Relaxed structures from a DFT study of B on Si's site next to interstitial Mn in Si (Fd-3m)

They can include metastable forms, forms that only their symmetry keeps from distorting, and reference structures, such as a clean host or a free molecule. Many lattices were held, and may come from another functional. Learned potentials proposed many of the starting structures, and made any amorphous part.

A supercell with the defect (1 B, 1 Mn and 215 Si atoms, charge +1, net moment 5 μB), relaxed in r2SCAN:
217
Lattice="16.3327 0 0 0 0 16.3327 0 -16.3327 0" pbc="T T T"
Si 0.679 -15.655 0.683
Si 6.122 -15.653 0.676
Si 11.574 -15.657 0.681
Si 3.408 -12.928 0.686
Si 8.847 -12.932 0.682
Si 14.294 -12.937 0.681
Si 0.684 -10.204 0.684
Si 6.125 -10.208 0.682
Si 11.57 -10.207 0.681
Si 3.4 -7.485 0.684
Si 8.844 -7.487 0.683
Si 14.293 -7.482 0.673
Si 0.681 -4.764 0.68
Si 6.121 -4.764 0.685
Si 11.565 -4.77 0.687
Si 3.402 -2.042 0.681
Si 8.842 -2.046 0.686
Si 14.292 -2.042 0.682
Si 4.766 -14.294 2.044
Si 10.211 -14.292 2.041
Si 15.653 -14.295 2.044
Si 2.041 -11.569 2.044
Si 7.486 -11.569 2.041
Si 12.93 -11.571 2.04
Si 4.762 -8.847 2.041
Si 10.208 -8.847 2.041
Si 15.651 -8.84 2.047
Si 2.039 -6.123 2.045
Si 7.483 -6.125 2.043
Si 12.933 -6.128 2.043
Si 4.76 -3.402 2.047
Si 10.206 -3.404 2.045
Si 15.655 -3.404 2.042
Si 2.042 -0.684 2.044
Si 7.479 -0.681 2.049
Si 12.932 -0.684 2.044
Si 3.402 -15.654 3.405
Si 8.852 -15.655 3.407
Si 14.292 -15.657 3.405
Si 0.681 -12.933 3.404
Si 6.125 -12.929 3.403
Si 11.571 -12.932 3.404
Si 3.4 -10.205 3.404
Si 8.845 -10.207 3.402
Si 14.293 -10.215 3.406
Si 0.675 -7.472 3.416
Si 6.12 -7.485 3.405
Si 11.567 -7.487 3.403
Si 3.395 -4.76 3.41
Si 8.841 -4.764 3.406
Si 14.29 -4.763 3.403
Si 0.678 -2.042 3.407
Si 6.11 -2.04 3.417
Si 11.569 -2.044 3.405
Si 2.044 -14.291 4.763
Si 7.485 -14.293 4.762
Si 12.933 -14.294 4.763
Si 4.764 -11.566 4.762
Si 10.208 -11.569 4.76
Si 15.654 -11.579 4.772
Si 2.039 -8.842 4.765
Si 7.484 -8.846 4.763
Si 12.933 -8.846 4.76
Si 4.76 -6.122 4.766
Si 10.206 -6.125 4.764
Si 15.651 -6.102 4.786
Si 2.035 -3.398 4.775
Si 7.48 -3.401 4.767
Si 12.93 -3.405 4.763
Si 4.742 -0.682 4.787
Si 10.216 -0.683 4.773
Si 15.652 -0.681 4.769
Si 0.687 -15.655 6.126
Si 6.123 -15.653 6.127
Si 11.589 -15.656 6.137
Si 14.295 -12.953 6.137
Si 3.406 -12.93 6.122
Si 8.842 -12.927 6.121
Si 0.681 -10.208 6.124
Si 6.122 -10.204 6.125
Si 11.566 -10.203 6.119
Si 3.396 -7.479 6.129
Si 8.842 -7.484 6.125
Si 14.291 -7.485 6.125
Si 6.115 -4.76 6.13
Si 11.569 -4.766 6.122
Si 8.846 -2.043 6.126
Si 14.291 -2.048 6.126
Si 0.669 -4.726 6.162
Si 3.364 -2.035 6.161
Si 4.765 -14.29 7.484
Si 10.2 -14.303 7.473
Si 15.663 -14.315 7.506
Si 2.048 -11.566 7.48
Si 7.483 -11.567 7.486
Si 12.944 -11.56 7.469
Si 4.76 -8.841 7.486
Si 10.207 -8.843 7.485
Si 15.655 -8.845 7.484
Si 2.035 -6.112 7.489
Si 7.48 -6.121 7.487
Si 12.93 -6.125 7.483
Si 4.751 -3.397 7.491
Si 10.206 -3.407 7.481
Si 15.652 -3.344 7.543
Si 1.986 -0.683 7.542
Si 7.485 -0.683 7.487
Si 12.953 -0.69 7.506
Si 3.402 -15.653 8.841
Si 8.845 -15.654 8.85
Si 0.692 -12.935 8.837
Si 6.123 -12.931 8.847
Si 11.544 -12.902 8.801
Si 3.403 -10.208 8.847
Si 8.843 -10.203 8.844
Si 14.293 -10.206 8.846
Si 0.678 -7.482 8.847
Si 6.11 -7.472 8.849
Si 11.57 -7.484 8.845
Si 8.846 -4.763 8.847
Si 14.291 -4.762 8.84
Si 11.574 -2.051 8.838
Si 6.12 -2.04 8.849
Si 14.43 -15.791 8.89
Si 3.364 -4.727 8.854
Si 0.525 -1.886 9.002
Si 12.924 -14.283 10.123
Si 2.023 -14.313 10.2
Si 7.484 -14.293 10.208
Si 4.756 -11.577 10.207
Si 10.205 -11.566 10.214
Si 15.667 -11.573 10.193
Si 2.042 -8.844 10.203
Si 7.479 -8.839 10.207
Si 12.932 -8.845 10.204
Si 4.741 -6.101 10.206
Si 10.218 -6.115 10.205
Si 15.652 -6.119 10.207
Si 7.485 -3.401 10.205
Si 12.954 -3.381 10.199
Si 1.984 -3.345 10.207
Si 4.759 -0.679 10.209
Si 10.213 -0.693 10.197
B 15.65 -0.674 10.211
Si 0.638 -15.791 11.431
Si 14.432 -1.996 11.429
Mn 14.385 -15.741 11.477
Si 6.124 -15.655 11.568
Si 11.568 -15.66 11.564
Si 3.392 -12.951 11.568
Si 8.848 -12.936 11.567
Si 14.3 -12.927 11.561
Si 0.68 -10.205 11.566
Si 6.123 -10.214 11.568
Si 11.575 -10.208 11.565
Si 3.402 -7.484 11.568
Si 8.853 -7.483 11.567
Si 14.293 -7.484 11.565
Si 0.687 -4.763 11.567
Si 6.124 -4.763 11.569
Si 11.59 -4.751 11.565
Si 3.402 -2.049 11.568
Si 8.845 -2.041 11.569
Si 4.766 -14.292 12.929
Si 10.215 -14.289 12.933
Si 15.738 -14.284 12.938
Si 2.056 -11.559 12.916
Si 7.489 -11.57 12.93
Si 12.928 -11.576 12.932
Si 4.767 -8.845 12.927
Si 10.211 -8.848 12.929
Si 15.654 -8.844 12.926
Si 2.045 -6.125 12.929
Si 7.485 -6.127 12.928
Si 12.933 -6.125 12.926
Si 4.766 -3.405 12.931
Si 10.2 -3.417 12.919
Si 15.663 -3.381 12.905
Si 12.924 -0.767 12.939
Si 2.023 -0.689 12.906
Si 7.484 -0.682 12.929
Si 3.39 -15.654 14.271
Si 8.847 -15.656 14.287
Si 14.299 -15.66 14.294
Si 0.727 -12.902 14.318
Si 6.126 -12.932 14.291
Si 11.566 -12.928 14.295
Si 3.408 -10.203 14.294
Si 8.848 -10.207 14.291
Si 14.294 -10.207 14.285
Si 0.681 -7.484 14.288
Si 6.125 -7.487 14.293
Si 11.57 -7.485 14.289
Si 3.406 -4.767 14.291
Si 8.842 -4.769 14.296
Si 14.295 -4.751 14.268
Si 0.691 -2.051 14.286
Si 11.543 -2.089 14.319
Si 6.122 -2.043 14.292
Si 12.928 -14.289 15.646
Si 12.931 -8.848 15.649
Si 15.654 -6.115 15.641
Si 4.755 -0.681 15.644
Si 15.666 -0.694 15.648
Si 2.055 -14.303 15.662
Si 7.489 -14.291 15.651
Si 4.767 -11.569 15.651
Si 10.206 -11.566 15.656
Si 15.645 -11.566 15.655
Si 2.041 -8.844 15.651
Si 7.486 -8.847 15.652
Si 4.764 -6.126 15.655
Si 10.208 -6.128 15.653
Si 2.047 -3.407 15.654
Si 7.482 -3.403 15.654
Si 12.943 -3.419 15.662
Si 10.205 -0.675 15.656

A supercell with the defect (1 B, 1 Mn and 63 Si atoms, charge +1, net moment 5 μB), relaxed in r2SCAN:
65
Lattice="10.8884 0 0 0 0 10.8885 0 -10.8885 0" pbc="T T T"
Si 6.088 -10.34 0.55
Si 3.546 -1.995 0.538
Mn 3.497 -10.295 0.587
Si 0.682 -10.221 0.674
Si 3.417 -7.482 0.667
Si 8.847 -7.508 0.677
Si 0.704 -4.757 0.674
Si 6.134 -4.764 0.677
Si 8.848 -2.051 0.681
Si 10.221 -8.85 2.042
Si 2.045 -6.137 2.038
Si 7.505 -6.121 2.027
Si 4.779 -3.383 2.014
Si 10.205 -3.422 2.032
Si 7.471 -0.691 2.021
Si 4.847 -8.836 2.054
Si 2.029 -0.773 2.056
Si 3.411 -10.221 3.404
Si 8.839 -10.211 3.386
Si 0.682 -7.488 3.403
Si 6.168 -7.448 3.436
Si 3.408 -4.756 3.378
Si 8.846 -4.769 3.412
Si 0.641 -2.087 3.442
Si 6.133 -2.052 3.4
Si 2.041 -8.85 4.753
Si 7.498 -8.857 4.769
Si 4.757 -6.103 4.78
Si 10.211 -6.129 4.762
Si 2.052 -3.421 4.767
Si 7.486 -3.405 4.77
Si 4.777 -0.694 4.761
Si 10.185 -0.676 4.786
Si 0.697 -10.213 6.134
Si 6.13 -10.215 6.128
Si 3.407 -7.509 6.128
Si 8.847 -7.481 6.125
Si 0.672 -4.768 6.125
Si 3.402 -2.05 6.124
Si 6.119 -4.73 6.158
Si 8.813 -2.044 6.159
Si 4.774 -8.866 7.501
Si 10.203 -8.856 7.474
Si 2.056 -6.12 7.466
Si 7.487 -6.114 7.482
Si 10.203 -3.403 7.486
Si 4.768 -3.345 7.538
Si 2.063 -0.692 7.502
Si 7.435 -0.692 7.537
Si 8.845 -10.214 8.844
Si 6.136 -7.49 8.837
Si 0.649 -7.449 8.803
Si 3.405 -4.763 8.838
Si 8.812 -4.73 8.849
Si 0.683 -2.052 8.841
Si 3.534 -10.341 8.885
Si 5.969 -1.888 9.002
Si 2.03 -8.835 10.125
Si 7.473 -8.865 10.2
Si 4.782 -6.123 10.189
Si 10.191 -6.102 10.211
Si 2.069 -3.383 10.194
Si 7.433 -3.345 10.202
B 4.768 -0.665 10.205
Si 10.211 -0.694 10.197

A supercell with the defect (1 B, 1 Mn and 63 Si atoms, charge +1, net moment 5 μB), relaxed in HSE06:
65
Lattice="10.8884 0 0 0 0 10.8885 0 -10.8885 0" pbc="T T T"
Si 6.094 -10.34 0.547
Si 3.548 -2.006 0.537
Mn 3.482 -10.291 0.596
Si 0.675 -10.221 0.675
Si 3.416 -7.476 0.665
Si 8.847 -7.508 0.678
Si 0.703 -4.757 0.676
Si 6.136 -4.765 0.677
Si 8.848 -2.052 0.681
Si 10.22 -8.849 2.043
Si 2.045 -6.135 2.038
Si 7.507 -6.12 2.027
Si 4.782 -3.387 2.015
Si 10.203 -3.423 2.032
Si 7.474 -0.692 2.019
Si 4.858 -8.827 2.06
Si 2.019 -0.788 2.066
Si 3.41 -10.223 3.409
Si 8.838 -10.212 3.386
Si 0.682 -7.488 3.403
Si 6.172 -7.444 3.442
Si 3.408 -4.757 3.379
Si 8.846 -4.77 3.412
Si 6.134 -2.052 3.399
Si 0.632 -2.094 3.452
Si 7.5 -8.856 4.769
Si 2.041 -8.849 4.754
Si 4.758 -6.1 4.783
Si 10.212 -6.128 4.761
Si 2.053 -3.423 4.769
Si 7.486 -3.404 4.77
Si 4.779 -0.695 4.762
Si 10.183 -0.674 4.789
Si 0.698 -10.213 6.134
Si 6.132 -10.216 6.127
Si 3.407 -7.509 6.127
Si 8.847 -7.482 6.124
Si 0.672 -4.768 6.126
Si 3.404 -2.051 6.124
Si 6.119 -4.73 6.159
Si 8.812 -2.044 6.161
Si 4.778 -8.864 7.497
Si 10.202 -8.856 7.472
Si 2.057 -6.12 7.465
Si 7.489 -6.113 7.481
Si 10.203 -3.403 7.486
Si 4.77 -3.344 7.539
Si 2.064 -0.694 7.498
Si 7.434 -0.693 7.539
Si 8.845 -10.215 8.842
Si 6.137 -7.49 8.836
Si 0.641 -7.443 8.798
Si 3.406 -4.764 8.836
Si 0.684 -2.051 8.84
Si 3.538 -10.341 8.876
Si 8.812 -4.73 8.851
Si 5.969 -1.891 9.003
Si 2.023 -8.825 10.111
Si 7.476 -8.863 10.197
Si 4.784 -6.12 10.187
Si 10.189 -6.099 10.212
Si 2.068 -3.386 10.192
Si 7.434 -3.345 10.201
B 4.772 -0.668 10.201
Si 10.21 -0.694 10.195

A supercell with the defect (1 B, 1 Mn and 63 Si atoms, charge +1, net moment 5 μB), relaxed in PBEsol:
65
Lattice="10.8884 0 0 0 0 10.8885 0 -10.8885 0" pbc="T T T"
Si 6.067 -10.352 0.546
Si 3.557 -1.97 0.527
Mn 3.496 -10.282 0.587
Si 0.699 -10.222 0.669
Si 3.419 -7.501 0.665
Si 8.848 -7.515 0.676
Si 0.711 -4.757 0.673
Si 6.132 -4.763 0.677
Si 8.847 -2.05 0.681
Si 10.229 -8.854 2.039
Si 4.851 -8.849 2.045
Si 2.05 -6.148 2.033
Si 7.507 -6.123 2.023
Si 4.775 -3.374 2.008
Si 10.208 -3.422 2.03
Si 2.044 -0.773 2.041
Si 7.463 -0.69 2.017
Si 3.416 -10.223 3.387
Si 8.837 -10.21 3.38
Si 0.682 -7.489 3.403
Si 6.166 -7.447 3.432
Si 3.409 -4.756 3.372
Si 8.848 -4.769 3.411
Si 0.644 -2.08 3.438
Si 6.133 -2.053 3.402
Si 2.046 -8.855 4.745
Si 7.495 -8.859 4.768
Si 4.755 -6.1 4.781
Si 10.211 -6.129 4.762
Si 2.053 -3.421 4.763
Si 7.486 -3.407 4.77
Si 4.775 -0.692 4.759
Si 10.184 -0.672 4.786
Si 0.702 -10.212 6.135
Si 6.127 -10.215 6.131
Si 3.409 -7.515 6.127
Si 8.847 -7.481 6.124
Si 0.672 -4.767 6.124
Si 3.402 -2.049 6.124
Si 6.119 -4.726 6.164
Si 8.811 -2.044 6.16
Si 4.768 -8.873 7.511
Si 10.204 -8.859 7.477
Si 2.059 -6.122 7.464
Si 7.486 -6.117 7.484
Si 10.203 -3.405 7.486
Si 4.768 -3.337 7.547
Si 2.066 -0.691 7.509
Si 7.43 -0.696 7.544
Si 8.843 -10.214 8.846
Si 6.135 -7.492 8.838
Si 0.652 -7.447 8.805
Si 3.406 -4.763 8.84
Si 8.807 -4.726 8.849
Si 0.682 -2.053 8.842
Si 3.538 -10.354 8.905
Si 5.952 -1.867 9.02
Si 2.04 -8.849 10.12
Si 7.463 -8.872 10.206
Si 4.779 -6.128 10.193
Si 10.189 -6.099 10.214
Si 2.076 -3.374 10.198
Si 7.425 -3.338 10.202
Si 10.214 -0.691 10.199
B 4.752 -0.646 10.22

A supercell with the defect (1 B, 1 Mn and 63 Si atoms, charge +1, net moment 5 μB), relaxed in RPBE:
65
Lattice="10.8884 0 0 0 0 10.8885 0 -10.8885 0" pbc="T T T"
Si 6.08 -10.347 0.547
Si 3.551 -1.983 0.531
Mn 3.493 -10.284 0.59
Si 0.69 -10.221 0.67
Si 3.418 -7.492 0.666
Si 8.848 -7.511 0.676
Si 0.708 -4.758 0.674
Si 6.132 -4.763 0.677
Si 8.847 -2.05 0.681
Si 10.226 -8.852 2.04
Si 2.048 -6.143 2.036
Si 7.506 -6.121 2.025
Si 4.775 -3.378 2.011
Si 10.206 -3.423 2.031
Si 2.034 -0.778 2.05
Si 7.467 -0.69 2.02
Si 4.855 -8.841 2.051
Si 3.414 -10.222 3.394
Si 8.839 -10.211 3.382
Si 0.682 -7.489 3.403
Si 6.169 -7.445 3.436
Si 3.409 -4.756 3.375
Si 8.847 -4.769 3.412
Si 0.639 -2.085 3.443
Si 6.132 -2.053 3.401
Si 2.044 -8.854 4.749
Si 7.497 -8.859 4.769
Si 4.755 -6.101 4.782
Si 10.211 -6.129 4.762
Si 2.053 -3.421 4.765
Si 7.485 -3.406 4.771
Si 4.776 -0.693 4.76
Si 10.183 -0.674 4.787
Si 0.7 -10.213 6.134
Si 6.128 -10.216 6.129
Si 3.409 -7.513 6.127
Si 8.847 -7.481 6.125
Si 0.672 -4.767 6.124
Si 3.402 -2.049 6.124
Si 6.118 -4.728 6.162
Si 8.811 -2.044 6.16
Si 4.772 -8.869 7.506
Si 10.203 -8.858 7.475
Si 2.059 -6.12 7.464
Si 7.486 -6.116 7.483
Si 10.202 -3.404 7.486
Si 4.768 -3.34 7.543
Si 2.064 -0.691 7.506
Si 7.431 -0.695 7.541
Si 8.844 -10.215 8.845
Si 6.136 -7.492 8.838
Si 0.649 -7.445 8.801
Si 3.406 -4.763 8.839
Si 8.81 -4.728 8.85
Si 0.683 -2.052 8.841
Si 3.537 -10.347 8.893
Si 5.961 -1.878 9.011
Si 2.033 -8.839 10.117
Si 7.468 -8.869 10.204
Si 4.781 -6.126 10.191
Si 10.189 -6.1 10.213
Si 2.072 -3.379 10.197
Si 7.429 -3.342 10.202
B 4.761 -0.657 10.212
Si 10.212 -0.693 10.198
